Relaxed surfaces of Ta2N3 (P-4m2)

Miller indices refer to the conventional cell with roughly a = 3.0 Å, c = 5.8 Å. A slab's termination, or an adsorbate's site, needn't be the most stable one. Unless it was free, the lattice is the bulk crystal's, which may come from another functional.

A (001) slab (9 N and 6 Ta atoms), relaxed in r2SCAN:
15
Lattice="2.9722 0 0 0 2.9722 0 0 0 30.6153" pbc="T T F"
N 1.486 0 7.43
Ta 0 1.486 8.04
N 1.486 1.486 9.53
Ta 1.486 0 11.015
N 0 1.486 11.601
N 1.486 0 13.229
Ta 0 1.486 13.829
N 1.486 1.486 15.308
Ta 1.486 0 16.786
N 0 1.486 17.386
N 1.486 0 19.015
Ta 0 1.486 19.6
N 1.486 1.486 21.086
Ta 1.486 0 22.575
N 0 1.486 23.185

A (101) slab (18 N and 12 Ta atoms), relaxed in r2SCAN with the first 13 atoms held:
30
Lattice="2.9722 0 0 0 6.4985 0 0 0 30.1788" pbc="T T F"
N 0 3.821 12.156
N 1.486 1.699 12.736
N 1.486 5.669 13.107
Ta 0 0.488 13.785
Ta 1.486 3.673 13.751
N 0 2.461 14.799
N 1.486 0.34 15.379
N 1.486 4.31 15.75
Ta 1.486 2.313 16.394
Ta 0 5.627 16.428
N 0 1.102 17.443
N 1.486 5.479 18.023
N 1.486 2.951 18.393
N 1.486 4.405 7.541
N 0 1.3 8.131
Ta 0 3.441 8.4
Ta 1.486 6.436 8.575
N 0 5.224 9.58
N 1.486 3.069 10.03
N 1.486 0.534 10.522
Ta 0 1.883 11.111
Ta 1.486 5.036 11.141
Ta 1.486 0.963 19.023
Ta 0 4.237 19.08
N 0 6.381 20.149
N 1.486 4.159 20.643
Ta 1.486 6.021 21.716
Ta 0 3.11 21.757
N 1.486 1.69 21.931
N 0 4.998 22.66

A (100) slab (30 N and 20 Ta atoms), relaxed in r2SCAN:
50
Lattice="5.9445 0 0 2.9722 5.7789 0 0 0 29.7611" pbc="T T F"
N 6.003 4.808 7.595
Ta 3.031 1.149 7.765
N 3.031 3.265 7.949
N 1.533 0.796 8.897
N 4.529 0.796 8.898
Ta 4.518 4.395 8.933
Ta 7.489 4.395 8.933
Ta 6.003 1.408 10.378
N 1.523 2.884 10.386
N 4.538 2.884 10.386
N 3.031 5.001 10.408
Ta 3.031 1.407 10.531
N 6.003 4.973 10.47
N 1.525 0.807 11.903
N 4.537 0.807 11.903
Ta 4.51 4.353 11.909
Ta 7.496 4.353 11.909
Ta 3.031 1.415 13.389
Ta 6.003 1.406 13.371
N 1.535 2.894 13.416
N 4.526 2.894 13.416
N 3.031 4.968 13.394
N 6.003 4.976 13.391
N 1.545 0.82 14.881
N 4.517 0.82 14.881
Ta 4.517 4.383 14.881
Ta 7.489 4.383 14.881
N 1.554 2.894 16.345
N 4.508 2.894 16.345
Ta 3.031 1.406 16.391
Ta 6.003 1.415 16.372
N 3.031 4.976 16.37
N 6.003 4.968 16.368
N 1.565 0.807 17.858
N 4.497 0.807 17.858
Ta 4.524 4.353 17.852
Ta 7.482 4.353 17.852
Ta 6.003 1.407 19.23
N 3.031 4.973 19.292
Ta 3.031 1.408 19.383
N 1.566 2.884 19.375
N 4.496 2.884 19.375
N 6.003 5.001 19.353
Ta 4.516 4.395 20.829
Ta 7.49 4.395 20.829
N 1.557 0.796 20.864
N 4.505 0.796 20.864
N 6.003 3.265 21.812
Ta 6.003 1.149 21.996
N 3.031 4.808 22.166
